Relaxed structures from a DFT study of these cases:
- bis(ethylcyclopentadienyl)ruthenium adsorbed on a full inhibitor layer of butylphosphonic acid (bound by BuPO3H2 → PC4H10O3* + ½ H2; 5.7 per nm²) on bare Ru(0001)
- the reaction [C4H10O3P]H* + Ru(EtCp)2 → [C4H10O3P]Ru(EtCp)* + EtCpH (Ru(EtCp)2 = bis(ethylcyclopentadienyl)ruthenium) at a full inhibitor layer of butylphosphonic acid (bound by BuPO3H2 → PC4H10O3* + ½ H2; 5.7 per nm²) on bare Ru(0001)
- the reaction Ru(EtCp)2 → C14H17Ru* + H* (by C-H scission; Ru(EtCp)2 = bis(ethylcyclopentadienyl)ruthenium) at a full inhibitor layer of butylphosphonic acid (bound by BuPO3H2 → PC4H10O3* + ½ H2; 5.7 per nm²) on bare Ru(0001)
- bis(ethylcyclopentadienyl)ruthenium adsorbed on a full inhibitor layer of butylphosphonic acid (bound by BuPO3H2 → PC4H10O3* + ½ H2; 5.7 per nm²), less one molecule per cell, on bare Ru(0001)
- the reaction Ru(EtCp)2 → C14H17Ru* + H* (by C-H scission; Ru(EtCp)2 = bis(ethylcyclopentadienyl)ruthenium) at a full inhibitor layer of butylphosphonic acid (bound by BuPO3H2 → PC4H10O3* + ½ H2; 5.7 per nm²), less one molecule per cell, on bare Ru(0001)
- the reaction [C4H10O3P]H* + Ru(EtCp)2 → [C4H10O3P]Ru(EtCp)* + EtCpH (Ru(EtCp)2 = bis(ethylcyclopentadienyl)ruthenium) at a full inhibitor layer of butylphosphonic acid (bound by BuPO3H2 → PC4H10O3* + ½ H2; 5.7 per nm²), less one molecule per cell, on bare Ru(0001)

They can include metastable forms and reference structures, such as a clean host or a free molecule. Learned potentials proposed many of the starting structures, and made any amorphous part.

A slab (C50H108O27P9Ru101), relaxed in r2SCAN+rVV10 with the first 50 atoms held:
295
Lattice="13.485 0 0 -6.7425 11.6784 0 0 0 35" pbc="T T F"
Ru 0 1.557 6
Ru 2.697 1.557 6
Ru 5.394 1.557 6
Ru 8.091 1.557 6
Ru 10.788 1.557 6
Ru -1.349 3.893 6
Ru 1.348 3.893 6
Ru 4.045 3.893 6
Ru 6.742 3.893 6
Ru 9.439 3.893 6
Ru -2.697 6.229 6
Ru 0 6.229 6
Ru 2.697 6.229 6
Ru 5.394 6.229 6
Ru 8.091 6.229 6
Ru -4.046 8.564 6
Ru -1.349 8.564 6
Ru 1.348 8.564 6
Ru 4.045 8.564 6
Ru 6.742 8.564 6
Ru -5.394 10.9 6
Ru -2.697 10.9 6
Ru 0 10.9 6
Ru 2.697 10.9 6
Ru 5.394 10.9 6
Ru 1.348 0.779 8.126
Ru 4.045 0.779 8.126
Ru 6.742 0.779 8.126
Ru 9.439 0.779 8.126
Ru 12.136 0.779 8.126
Ru 0 3.114 8.126
Ru 2.697 3.114 8.126
Ru 5.394 3.114 8.126
Ru 8.091 3.114 8.126
Ru 10.788 3.114 8.126
Ru -1.349 5.45 8.126
Ru 1.348 5.45 8.126
Ru 4.045 5.45 8.126
Ru 6.742 5.45 8.126
Ru 9.439 5.45 8.126
Ru -2.697 7.786 8.126
Ru 0 7.786 8.126
Ru 2.697 7.786 8.126
Ru 5.394 7.786 8.126
Ru 8.091 7.786 8.126
Ru -4.046 10.121 8.126
Ru -1.349 10.121 8.126
Ru 1.348 10.121 8.126
Ru 4.045 10.121 8.126
Ru 6.742 10.121 8.126
Ru 5.397 1.552 10.243
Ru 10.787 1.555 10.242
Ru 5.393 6.231 10.25
Ru 0.003 1.563 10.255
Ru 2.702 1.558 10.25
Ru 8.09 1.561 10.256
Ru -1.349 3.889 10.267
Ru 1.343 3.899 10.262
Ru 4.039 3.899 10.25
Ru 6.753 3.892 10.253
Ru 9.428 3.892 10.271
Ru -2.702 6.225 10.265
Ru 0 6.225 10.263
Ru 2.69 6.233 10.267
Ru 8.092 6.233 10.257
Ru -4.048 8.561 10.258
Ru -1.345 8.564 10.255
Ru 1.352 8.56 10.266
Ru 4.045 8.563 10.26
Ru 6.743 8.567 10.261
Ru -5.394 10.896 10.262
Ru -2.691 10.895 10.257
Ru 0.008 10.895 10.256
Ru 2.705 10.887 10.255
Ru 5.398 10.896 10.262
Ru 1.363 0.785 12.283
Ru 4.06 0.781 12.276
Ru 6.731 0.767 12.279
Ru 9.435 0.751 12.261
Ru 12.128 0.796 12.267
Ru -0.001 3.111 12.311
Ru 2.691 3.113 12.278
Ru 5.386 3.11 12.253
Ru 8.076 3.088 12.328
Ru 10.772 3.096 12.287
Ru -1.362 5.447 12.301
Ru 6.737 5.443 12.276
Ru 1.349 5.465 12.308
Ru 4.046 5.468 12.295
Ru 9.424 5.457 12.302
Ru -2.69 7.785 12.283
Ru -0.001 7.773 12.285
Ru 2.719 7.805 12.321
Ru 5.398 7.781 12.256
Ru 8.077 7.793 12.304
Ru -4.035 10.121 12.286
Ru -1.315 10.126 12.294
Ru 1.374 10.107 12.28
Ru 4.063 10.095 12.319
Ru 6.749 10.123 12.316
O 9.296 0.596 14.309
O 12.05 0.79 14.31
O 4.05 0.79 14.397
O 2.632 3.131 14.407
O 10.686 3.1 14.371
O 5.21 3.206 14.429
O 6.649 5.263 14.352
O 1.387 5.385 14.444
O 9.456 5.397 14.441
O -0.135 7.704 14.371
O 8.16 7.925 14.4
O -3.924 10.191 14.449
O 1.521 0.616 14.522
O 6.767 0.698 14.543
O 7.992 2.828 14.523
O 0.089 3.262 14.491
O 4.124 5.487 14.549
O -2.589 8.027 14.503
O -1.122 10.09 14.478
O 4.287 10.06 14.474
H 4.272 2.893 14.579
H -0.833 4.462 14.649
O 3.039 7.748 14.597
H -3.29 8.738 14.613
O 6.727 10.421 14.569
H -5.935 11.466 14.59
O -1.531 5.222 14.655
H 3.448 6.828 14.727
H -0.182 11.421 14.75
P 8.171 1.388 14.94
P 1.422 3.919 14.908
P 5.378 4.726 14.949
P 5.338 11.077 14.903
P -3.828 11.636 14.927
P 10.556 4.486 14.954
P -1.154 8.645 14.954
H 5.528 8.491 15.075
H 8.229 5.766 15.597
H 1.22 6.52 15.619
O 5.901 7.766 15.624
O 1.551 9.591 15.572
P 7.483 7.709 15.697
P 2.288 8.35 15.874
O 7.845 6.324 16.334
H 12.283 1.767 16.419
O 1.472 7.099 16.398
C 8.476 1.121 16.693
C 1.522 3.928 16.706
H 6.628 4.115 16.746
C 10.311 4.275 16.724
C 5.575 4.404 16.705
H 7.681 9.822 16.702
C 5.226 11.348 16.692
C -3.798 11.619 16.731
H 8.446 0.025 16.77
H 9.532 1.399 16.789
H 3.421 2.045 16.82
H 9.27 3.936 16.786
C -1.26 8.532 16.75
H 5.014 3.484 16.897
H 4.155 11.332 16.917
H 1.685 2.893 17.012
H 10.921 3.418 17.025
H 2.422 4.499 16.958
H 0.017 5.443 17.018
H -0.694 7.64 17.027
H -2.31 8.299 16.952
H -4.397 8.807 16.977
C 7.994 8.822 16.994
H 4.286 9.098 16.953
H -3.306 10.697 17.048
H -4.841 11.523 17.042
H 0.179 0.958 17.098
C 12.57 1.002 17.146
H -0.539 3.796 17.197
H 5.673 10.504 17.225
C 3.422 8.519 17.256
H -1.287 10.637 17.26
C 3.562 1.148 17.428
C 0.291 4.467 17.421
H -3.561 6.298 17.367
H 4.645 1.013 17.504
H 5.552 6.424 17.499
H 3.772 7.516 17.501
H -1.911 5.769 17.635
C -0.837 9.709 17.625
H 0.241 9.856 17.559
H 6.608 1.543 17.711
C -2.952 5.445 17.674
C 7.675 1.765 17.815
H 7.769 2.853 17.779
C 5.271 5.417 17.799
H 4.192 5.436 17.988
H 2.617 10.227 18.293
H 6.39 8.526 18.409
C 7.484 8.452 18.385
C 12.115 1.399 18.548
H 11.023 1.473 18.536
C 2.749 9.155 18.474
H 7.726 7.407 18.604
H 1.745 8.742 18.62
H 1.865 1.48 18.69
C 2.948 1.35 18.81
H -1.007 2.405 18.774
C 0.466 4.579 18.935
H 7.083 5.213 18.903
H 2.323 5.722 18.91
H 3.438 3.453 18.97
H -2.351 9.195 19.044
H 9.123 4.746 19.137
C 6.016 5.03 19.073
C 10.178 5.044 19.102
H 0.876 6.695 19.089
C -1.282 9.434 19.059
H 8.073 0.177 19.192
C 8.186 1.264 19.164
H 9.264 1.449 19.209
H 5.919 3.954 19.228
H -5.596 10.394 19.21
H 0.883 3.639 19.32
H 3.071 0.434 19.402
H 10.747 4.148 19.373
H -0.52 4.685 19.398
C 1.336 5.747 19.377
H -0.789 8.521 19.416
H -4.31 9.236 19.443
H 5.512 11.101 19.444
C 8.086 9.348 19.461
C 3.522 2.538 19.561
H 4.6 9.204 19.559
H -1.415 11.515 19.642
C 12.537 0.454 19.664
C 3.554 8.936 19.747
H 0.136 0.477 19.809
H 4.579 2.386 19.783
H -3.619 7.042 19.884
H 3.556 7.867 19.981
C -1.036 10.569 20.038
C -3.046 6.141 20.122
H -1.988 6.422 20.132
H 5.646 6.847 20.199
H 0.027 10.701 20.241
C 5.547 5.766 20.316
H 6.443 1.751 20.363
C 7.525 1.889 20.382
H 7.727 2.962 20.436
H 3.005 2.707 20.508
H 4.495 5.55 20.523
H 1.479 5.748 20.461
H 12.078 0.726 20.616
H 3.075 10.802 20.749
C 7.566 9.036 20.856
H 6.488 9.203 20.924
C 3.032 9.726 20.939
H -0.765 3.024 21.027
H -1.534 10.385 20.993
H 10.157 2.184 21.052
H -3.314 5.821 21.131
H 7.756 7.993 21.121
H 6.128 5.473 21.194
H 1.992 9.465 21.156
H 7.893 1.434 21.305
H -5.437 9.661 21.611
C 10.619 2.832 21.779
C -1.509 3.277 21.767
H 3.62 9.523 21.837
H 1.16 1.928 22.104
H 1.525 0.21 22.203
H 2.777 1.386 22.593
H -0.043 5.811 22.614
H 5.991 11.266 22.615
C 1.709 1.177 22.675
H 0.816 4.297 22.795
C 9.984 3.404 22.923
C -1.292 4.127 22.896
H 8.956 3.257 23.218
C -0.029 4.874 23.186
C 12.442 0.096 23.522
Ru 11.623 2.116 23.572
C 10.954 4.195 23.613
H 3.543 11.207 23.733
C 11.144 0.059 24.117
C 1.266 1.182 24.133
C -0.195 0.92 24.332
H -2.707 4.751 24.522
H 1.515 2.143 24.592
H 1.836 0.424 24.685
C 0.191 5.188 24.66
H 1.144 5.696 24.812
H -0.595 5.837 25.048
C 11.178 0.857 25.299
H 0.188 4.271 25.251
C 12.498 1.385 25.431
H 10.352 1.034 25.971
H -0.638 2.026 26.227

A slab (C50H108O27P9Ru101), relaxed in r2SCAN+rVV10 with the first 50 atoms held:
295
Lattice="13.485 0 0 -6.7425 11.6784 0 0 0 35" pbc="T T F"
Ru 0 1.557 6
Ru 2.697 1.557 6
Ru 5.394 1.557 6
Ru 8.091 1.557 6
Ru 10.788 1.557 6
Ru -1.349 3.893 6
Ru 1.348 3.893 6
Ru 4.045 3.893 6
Ru 6.742 3.893 6
Ru 9.439 3.893 6
Ru -2.697 6.229 6
Ru 0 6.229 6
Ru 2.697 6.229 6
Ru 5.394 6.229 6
Ru 8.091 6.229 6
Ru -4.046 8.564 6
Ru -1.349 8.564 6
Ru 1.348 8.564 6
Ru 4.045 8.564 6
Ru 6.742 8.564 6
Ru -5.394 10.9 6
Ru -2.697 10.9 6
Ru 0 10.9 6
Ru 2.697 10.9 6
Ru 5.394 10.9 6
Ru 1.348 0.779 8.126
Ru 4.045 0.779 8.126
Ru 6.742 0.779 8.126
Ru 9.439 0.779 8.126
Ru 12.136 0.779 8.126
Ru 0 3.114 8.126
Ru 2.697 3.114 8.126
Ru 5.394 3.114 8.126
Ru 8.091 3.114 8.126
Ru 10.788 3.114 8.126
Ru -1.349 5.45 8.126
Ru 1.348 5.45 8.126
Ru 4.045 5.45 8.126
Ru 6.742 5.45 8.126
Ru 9.439 5.45 8.126
Ru -2.697 7.786 8.126
Ru 0 7.786 8.126
Ru 2.697 7.786 8.126
Ru 5.394 7.786 8.126
Ru 8.091 7.786 8.126
Ru -4.046 10.121 8.126
Ru -1.349 10.121 8.126
Ru 1.348 10.121 8.126
Ru 4.045 10.121 8.126
Ru 6.742 10.121 8.126
Ru 2.701 1.559 10.247
Ru 5.398 1.555 10.243
Ru 10.785 1.556 10.241
Ru 0.003 1.565 10.251
Ru 8.09 1.561 10.258
Ru -1.349 3.89 10.267
Ru 1.343 3.901 10.264
Ru 4.041 3.899 10.253
Ru 6.753 3.892 10.258
Ru 9.427 3.892 10.272
Ru -2.701 6.223 10.264
Ru 0.002 6.225 10.267
Ru 2.689 6.233 10.271
Ru 5.394 6.23 10.252
Ru 8.092 6.232 10.258
Ru -4.049 8.561 10.255
Ru -1.344 8.564 10.256
Ru 1.352 8.56 10.267
Ru 4.045 8.562 10.259
Ru 6.742 8.566 10.258
Ru -5.394 10.896 10.259
Ru -2.689 10.893 10.255
Ru 0.007 10.894 10.259
Ru 2.704 10.888 10.256
Ru 5.397 10.895 10.257
Ru 1.362 0.785 12.28
Ru 4.059 0.779 12.263
Ru 6.73 0.767 12.281
Ru 9.435 0.751 12.265
Ru 12.129 0.797 12.257
Ru 0 3.111 12.311
Ru 2.692 3.112 12.274
Ru 5.387 3.111 12.262
Ru 8.076 3.087 12.334
Ru 10.773 3.098 12.286
Ru -1.36 5.446 12.302
Ru 6.74 5.444 12.283
Ru 1.35 5.464 12.319
Ru 4.049 5.47 12.299
Ru 9.426 5.457 12.303
Ru -2.69 7.784 12.274
Ru 0 7.775 12.287
Ru 2.718 7.805 12.323
Ru 5.397 7.782 12.256
Ru 8.076 7.794 12.299
Ru -4.037 10.119 12.282
Ru -1.317 10.124 12.301
Ru 1.373 10.106 12.283
Ru 4.062 10.096 12.314
Ru 6.747 10.124 12.31
O 9.3 0.599 14.32
O 12.053 0.799 14.292
O 4.047 0.773 14.353
O 2.64 3.124 14.398
O 10.689 3.104 14.368
O 6.662 5.274 14.37
O 9.465 5.402 14.444
O -0.14 7.701 14.371
O 8.157 7.929 14.389
O -3.934 10.182 14.448
O 1.518 0.609 14.521
O 6.767 0.688 14.537
O 7.988 2.821 14.535
O 5.201 3.227 14.454
O 0.094 3.25 14.487
O 1.393 5.375 14.477
O -2.604 8.011 14.469
O -1.142 10.076 14.52
O 4.284 10.068 14.461
H 4.239 2.956 14.575
O 4.133 5.506 14.554
O 3.019 7.751 14.603
H -3.305 8.721 14.588
O 6.722 10.426 14.558
H -5.943 11.449 14.585
H -0.83 4.462 14.665
O -1.526 5.22 14.682
H 3.437 6.835 14.737
H -0.182 11.414 14.754
P 8.168 1.381 14.949
P 1.426 3.902 14.914
P 5.332 11.088 14.887
P -3.829 11.631 14.909
P 10.558 4.485 14.961
P 5.386 4.748 14.966
P -1.176 8.621 14.959
H 5.544 8.498 15.088
H 8.25 5.795 15.612
O 1.535 9.603 15.558
H 1.219 6.532 15.671
P 7.504 7.738 15.702
O 5.922 7.791 15.655
P 2.28 8.371 15.879
H 11.952 1.807 16.414
O 7.878 6.36 16.35
O 1.469 7.128 16.437
H 3.53 2.096 16.591
C 3.032 0.019 16.71
C 8.426 1.092 16.709
C 1.54 3.845 16.712
H 9.215 3.924 16.717
C 10.266 4.236 16.72
C 5.55 4.461 16.738
C -1.356 8.36 16.734
H 7.75 9.875 16.671
C 5.221 11.375 16.669
H 8.317 0.001 16.783
H 9.495 1.293 16.841
H 6.6 4.174 16.835
H 4.885 1.059 16.921
H 0.019 1.206 16.9
H 4.976 3.549 16.925
H -1.011 7.33 16.855
H -2.437 8.32 16.901
H -4.34 8.842 16.913
H 4.24 9.241 16.855
H 4.16 11.269 16.917
H 1.676 2.794 16.98
H 10.832 3.348 17.011
H 2.464 4.372 16.974
C 8.053 8.872 16.966
H 2.016 0.052 17.118
C 12.43 1.09 17.085
H 0.149 5.433 17.146
H -3.257 10.766 17.057
C 3.835 1.228 17.177
H -0.536 3.823 17.203
C 3.453 8.592 17.218
H 5.756 10.588 17.208
H -3.477 6.273 17.406
H 3.91 7.628 17.427
C 0.346 4.41 17.468
H 6.563 1.749 17.612
H 5.668 6.452 17.572
H 0.31 9.462 17.56
C -3.018 5.343 17.748
C 7.638 1.798 17.803
H 7.896 2.86 17.827
C 5.189 5.5 17.789
H 4.108 5.677 17.774
C -0.727 9.24 17.805
H -1.953 5.543 17.884
H -1.247 10.203 17.853
H 2.291 10.093 18.255
C 7.59 8.529 18.381
C 12.109 1.38 18.549
H 6.514 8.719 18.474
C 2.831 9.17 18.49
H 7.734 7.461 18.576
C 3.675 1.525 18.662
H -1.337 2.459 18.727
H 11.072 1.083 18.751
H 2.615 1.698 18.888
H 4.183 2.467 18.887
H 8.765 4.809 18.925
H 2.091 8.47 18.894
C 0.534 4.402 18.985
H 1.808 6.158 18.973
C 9.844 4.924 19.077
H -0.232 7.586 19.062
C -0.826 8.507 19.144
H 4.586 10.203 19.127
H 7.561 0.158 19.187
C 7.944 1.185 19.168
H 2.678 4.645 19.234
H 6.689 4.819 19.156
C 5.614 5.027 19.175
H -5.19 10.401 19.171
H 5.283 0.256 19.333
H 9.032 1.098 19.274
H 0.609 3.367 19.338
H -1.86 8.174 19.29
H 0.583 1.019 19.396
H 10.218 3.93 19.355
H 5.134 4.069 19.397
H -0.369 4.821 19.445
H -4.069 9.074 19.363
C -5.133 9.338 19.425
H -3.04 11.165 19.424
H 6.289 11.276 19.38
C 13.036 0.679 19.53
C 1.754 5.181 19.461
C 3.893 9.469 19.543
C 4.231 0.433 19.561
H 4.479 8.565 19.728
H -3.791 6.886 19.983
H 5.858 6.947 20.146
H 6.313 2.145 20.232
C -3.385 5.898 20.214
H 0.623 9.714 20.22
C 7.387 1.978 20.341
C 5.308 6.015 20.29
H 4.243 6.257 20.324
H 7.871 2.954 20.419
H -2.313 6.016 20.392
C -0.376 9.301 20.362
H 1.729 5.337 20.542
H 4.162 0.701 20.617
H 12.753 0.871 20.567
H -1.052 10.131 20.571
H 2.709 10.874 20.703
C 7.845 9.12 20.842
H -1.145 3.176 20.87
H 6.797 9.418 20.933
C 3.34 9.995 20.861
H 9.648 5.551 21.147
H 7.913 8.067 21.129
H 7.547 1.454 21.287
H 10.225 1.564 21.333
H 5.592 5.612 21.264
H -0.347 8.668 21.253
H 2.732 9.24 21.367
H 4.146 10.288 21.538
H 2.03 1.273 21.569
H 1.148 2.796 21.576
H -5.063 9.698 21.567
H 2.915 2.792 21.719
C -1.791 3.208 21.734
C 2 2.271 22.011
C 10.572 2.359 21.976
H -1.027 6.093 22.347
H 0.258 4.905 22.391
H -6.512 11.64 22.421
C -1.66 4.126 22.824
C -0.651 5.227 22.909
C 9.997 2.746 23.225
C -0.045 0.411 23.363
C 1.866 2.202 23.528
Ru 12.045 2.075 23.558
H 9.138 2.294 23.696
C 10.768 3.831 23.747
H 2.739 1.684 23.945
H 1.883 3.212 23.949
C 0.625 1.507 23.999
H 4.906 10.888 23.971
C 12.344 0.007 24.186
C -0.313 5.664 24.329
H 0.461 6.433 24.325
H 10.588 4.335 24.684
H -1.186 6.077 24.836
H 0.043 4.815 24.915
C -0.071 1.769 25.223
C 12.327 0.849 25.339
H 0.188 2.536 25.937
H 11.617 0.803 26.15

A slab (C36H90O27P9Ru100), relaxed in r2SCAN+rVV10 with the first 50 atoms held:
262
Lattice="13.485 0 0 -6.7425 11.6784 0 0 0 30" pbc="T T F"
Ru 0 1.557 6
Ru 2.697 1.557 6
Ru 5.394 1.557 6
Ru 8.091 1.557 6
Ru 10.788 1.557 6
Ru -1.349 3.893 6
Ru 1.348 3.893 6
Ru 4.045 3.893 6
Ru 6.742 3.893 6
Ru 9.439 3.893 6
Ru -2.697 6.229 6
Ru 0 6.229 6
Ru 2.697 6.229 6
Ru 5.394 6.229 6
Ru 8.091 6.229 6
Ru -4.046 8.564 6
Ru -1.349 8.564 6
Ru 1.348 8.564 6
Ru 4.045 8.564 6
Ru 6.742 8.564 6
Ru -5.394 10.9 6
Ru -2.697 10.9 6
Ru 0 10.9 6
Ru 2.697 10.9 6
Ru 5.394 10.9 6
Ru 1.348 0.779 8.126
Ru 4.045 0.779 8.126
Ru 6.742 0.779 8.126
Ru 9.439 0.779 8.126
Ru 12.136 0.779 8.126
Ru 0 3.114 8.126
Ru 2.697 3.114 8.126
Ru 5.394 3.114 8.126
Ru 8.091 3.114 8.126
Ru 10.788 3.114 8.126
Ru -1.349 5.45 8.126
Ru 1.348 5.45 8.126
Ru 4.045 5.45 8.126
Ru 6.742 5.45 8.126
Ru 9.439 5.45 8.126
Ru -2.697 7.786 8.126
Ru 0 7.786 8.126
Ru 2.697 7.786 8.126
Ru 5.394 7.786 8.126
Ru 8.091 7.786 8.126
Ru -4.046 10.121 8.126
Ru -1.349 10.121 8.126
Ru 1.348 10.121 8.126
Ru 4.045 10.121 8.126
Ru 6.742 10.121 8.126
Ru 2.701 1.559 10.246
Ru 5.398 1.555 10.242
Ru 10.785 1.556 10.242
Ru 0.003 1.564 10.252
Ru 8.09 1.561 10.258
Ru -1.349 3.889 10.267
Ru 1.343 3.901 10.263
Ru 4.041 3.899 10.252
Ru 6.753 3.892 10.257
Ru 9.427 3.892 10.272
Ru -2.701 6.223 10.264
Ru 0.002 6.225 10.267
Ru 2.689 6.233 10.271
Ru 5.394 6.23 10.252
Ru 8.092 6.231 10.258
Ru -4.049 8.56 10.254
Ru -1.344 8.564 10.255
Ru 1.352 8.56 10.267
Ru 4.045 8.562 10.26
Ru 6.741 8.567 10.259
Ru -5.394 10.896 10.259
Ru -2.689 10.893 10.254
Ru 0.008 10.895 10.259
Ru 2.704 10.887 10.256
Ru 5.397 10.896 10.259
Ru 1.362 0.785 12.28
Ru 4.059 0.779 12.262
Ru 6.73 0.767 12.281
Ru 9.435 0.751 12.265
Ru 12.129 0.798 12.261
Ru 0 3.111 12.311
Ru 2.691 3.112 12.274
Ru 5.387 3.111 12.261
Ru 8.076 3.087 12.334
Ru 10.773 3.097 12.287
Ru -1.36 5.446 12.303
Ru 6.74 5.444 12.282
Ru 1.35 5.464 12.319
Ru 4.048 5.47 12.299
Ru 9.426 5.456 12.304
Ru -2.691 7.784 12.274
Ru 0 7.775 12.287
Ru 2.717 7.805 12.323
Ru 5.398 7.782 12.256
Ru 8.076 7.794 12.298
Ru -4.037 10.119 12.281
Ru -1.317 10.125 12.3
Ru 1.373 10.106 12.283
Ru 4.063 10.096 12.316
Ru 6.747 10.123 12.312
O 9.3 0.598 14.319
O 12.052 0.799 14.3
O 4.047 0.773 14.353
O 2.64 3.125 14.397
O 10.69 3.102 14.369
O 6.662 5.274 14.368
O 9.466 5.401 14.445
O -0.143 7.702 14.371
O 8.158 7.928 14.387
O -3.934 10.181 14.447
O 1.519 0.609 14.519
O 6.766 0.689 14.536
O 7.988 2.822 14.536
O 5.2 3.227 14.453
O 0.095 3.25 14.487
O 1.393 5.375 14.477
O -2.605 8.012 14.47
O -1.143 10.079 14.513
O 4.287 10.067 14.467
H 4.238 2.957 14.572
O 4.133 5.507 14.553
O 3.012 7.749 14.597
H -3.307 8.72 14.588
O 6.724 10.426 14.562
H -5.943 11.449 14.585
H -0.828 4.461 14.664
O -1.524 5.22 14.68
H 3.433 6.834 14.733
H -0.183 11.415 14.752
P 8.168 1.38 14.948
P 1.426 3.903 14.915
P 5.335 11.088 14.894
P -3.829 11.631 14.908
P 10.56 4.485 14.961
P 5.386 4.748 14.964
P -1.178 8.625 14.957
H 5.543 8.499 15.092
H 8.253 5.793 15.609
O 1.53 9.602 15.551
H 1.211 6.53 15.67
P 7.504 7.735 15.7
O 5.922 7.787 15.652
P 2.273 8.369 15.872
O 7.879 6.356 16.348
H 11.983 1.801 16.437
O 1.462 7.128 16.434
H 3.548 2.089 16.561
C 3.029 0.019 16.708
C 8.427 1.089 16.708
C 1.542 3.841 16.713
H 9.223 3.93 16.727
C 10.275 4.239 16.722
C 5.551 4.459 16.736
C -1.357 8.381 16.733
H 7.748 9.871 16.674
C 5.225 11.368 16.681
H 9.496 1.29 16.839
H 6.601 4.171 16.829
H 4.233 9.24 16.847
H 1.575 11.677 16.781
H 0.037 1.181 16.941
H 4.976 3.547 16.921
H -1.004 7.355 16.867
H -2.437 8.335 16.9
H -4.342 8.838 16.915
H 4.163 11.269 16.926
H 4.884 1.05 16.953
H 1.684 2.788 16.972
H 10.842 3.352 17.012
H 2.463 4.371 16.978
C 8.051 8.867 16.966
H 2.013 0.051 17.113
C 12.444 1.076 17.112
H -3.26 10.768 17.059
C 3.828 1.232 17.174
H -0.534 3.807 17.197
H 0.148 5.42 17.167
C 3.448 8.588 17.208
H 5.751 10.572 17.216
H -3.473 6.276 17.405
H 3.907 7.623 17.413
C 0.345 4.392 17.475
H 6.566 1.75 17.613
H 5.667 6.45 17.572
H 0.303 9.5 17.551
C -3.001 5.351 17.743
C 7.641 1.795 17.803
H 7.901 2.857 17.827
C 5.194 5.495 17.791
H 4.112 5.667 17.787
C -0.733 9.276 17.796
H -1.258 10.237 17.835
H -1.936 5.56 17.862
H 2.302 10.093 18.257
C 7.584 8.518 18.378
H 6.506 8.697 18.465
C 2.824 9.157 18.483
C 12.107 1.371 18.573
C 3.624 1.565 18.645
H 7.738 7.451 18.572
H -1.344 2.449 18.749
H 11.07 1.068 18.763
H 2.559 1.752 18.827
H 4.13 2.51 18.864
H 8.805 4.803 18.944
H 2.07 8.464 18.869
C 0.526 4.361 18.993
H 1.749 6.155 19.019
H 6.712 4.824 19.142
C 9.884 4.936 19.084
H -0.237 7.634 19.067
C -0.833 8.553 19.14
H 7.549 0.16 19.192
C 7.947 1.181 19.167
H 2.662 4.665 19.243
C 5.634 5.019 19.171
H 4.587 10.156 19.16
H -5.226 10.396 19.174
H 9.034 1.078 19.27
H 0.625 3.324 19.333
H -1.866 8.22 19.286
H 5.201 0.326 19.434
H 0.575 1.002 19.435
H 10.276 3.95 19.364
H 5.167 4.054 19.39
H -4.086 9.086 19.368
C -5.154 9.334 19.426
H -3.116 11.219 19.439
H -0.39 4.746 19.457
C 1.723 5.166 19.485
C 3.881 9.418 19.55
H 6.263 11.274 19.452
C 4.135 0.494 19.594
C 13.024 0.68 19.572
H 4.455 8.502 19.713
H -3.741 6.916 19.952
C -3.35 5.928 20.208
H 5.866 6.932 20.158
H 0.611 9.769 20.211
C 7.409 1.984 20.342
H 6.331 2.14 20.259
C 5.324 5.995 20.294
H 4.257 6.228 20.333
H 7.879 2.969 20.387
H -2.281 6.04 20.406
C -0.389 9.358 20.353
H 3.995 0.779 20.638
H 12.741 0.9 20.603
H 1.695 5.295 20.569
H -1.066 10.19 20.551
H 2.741 10.828 20.746
C 7.82 9.105 20.84
H 6.764 9.378 20.921
C 3.319 9.909 20.876
H 9.654 5.611 21.136
H 7.911 8.054 21.126
H -0.364 8.733 21.249
H 7.6 1.477 21.29
H 5.611 5.586 21.266
H 2.659 9.163 21.325
H -5.109 9.699 21.567
H 4.119 10.119 21.589
